Relaxed point defects in GeCd2Te4 (P-42m)

Each is one defect in a periodic cell, named by the atoms that it adds and removes. Nearby atoms may have rearranged, and its site needn't be the most stable one. Unless it was free, the lattice is the bulk crystal's, which may come from another functional.

One interstitial Cu atom (Cd16CuGe8Te32), relaxed in r2SCAN+rVV10 with the lattice free:
57
Lattice="12.717 0 0 0 12.717 0.0001 -19.0756 -19.0756 11.7908" pbc="T T T"
Ge 6.354 0.008 0
Ge 0.009 6.353 0
Te 1.638 1.638 1.135
Te 4.725 4.724 1.135
Te 4.725 -1.657 1.203
Te -1.621 -1.621 1.21
Te 8.019 1.637 1.203
Te -1.656 4.725 1.203
Te 1.638 8.019 1.203
Te 7.983 7.983 1.21
Cd 3.095 -0.045 2.836
Cd -0.045 3.095 2.836
Cd 6.407 3.267 2.836
Cd 3.267 6.407 2.836
Cd 0 -3.17 2.93
Cd 6.362 -3.186 2.93
Cd -3.169 0 2.93
Cd -3.185 6.362 2.93
Te 4.704 1.658 4.445
Te 1.658 4.704 4.445
Te -1.615 -4.74 4.634
Te 4.709 -4.726 4.638
Te -4.74 -1.615 4.634
Te 1.653 -1.63 4.638
Te -1.629 1.653 4.638
Te -4.725 4.709 4.638
Ge -6.388 -6.388 5.861
Ge 0.033 -6.388 5.859
Ge -6.388 0.033 5.859
Ge 0.033 0.033 5.861
Cu 3.181 3.181 5.86
Te -4.725 -11.064 7.082
Te -1.629 -8.008 7.082
Te -11.064 -4.726 7.082
Te -4.74 -4.74 7.085
Te -8.008 -1.63 7.082
Te -1.615 -1.615 7.085
Te -11.059 -11.059 7.274
Te -8.013 -8.013 7.274
Cd -3.185 -12.717 8.79
Cd -3.169 -6.355 8.79
Cd -12.717 -3.186 8.79
Cd -6.355 -3.17 8.79
Cd -9.45 -12.762 8.883
Cd -6.31 -9.622 8.883
Cd -12.762 -9.45 8.883
Cd -9.622 -6.31 8.883
Te -11.079 -14.374 10.516
Te -4.734 -14.338 10.51
Te -14.373 -11.08 10.516
Te -4.698 -7.993 10.516
Te -14.338 -4.734 10.51
Te -7.992 -4.698 10.516
Te -7.992 -11.08 10.585
Te -11.079 -7.993 10.585
Ge -12.708 -12.709 11.719
Ge -6.363 -6.364 11.719
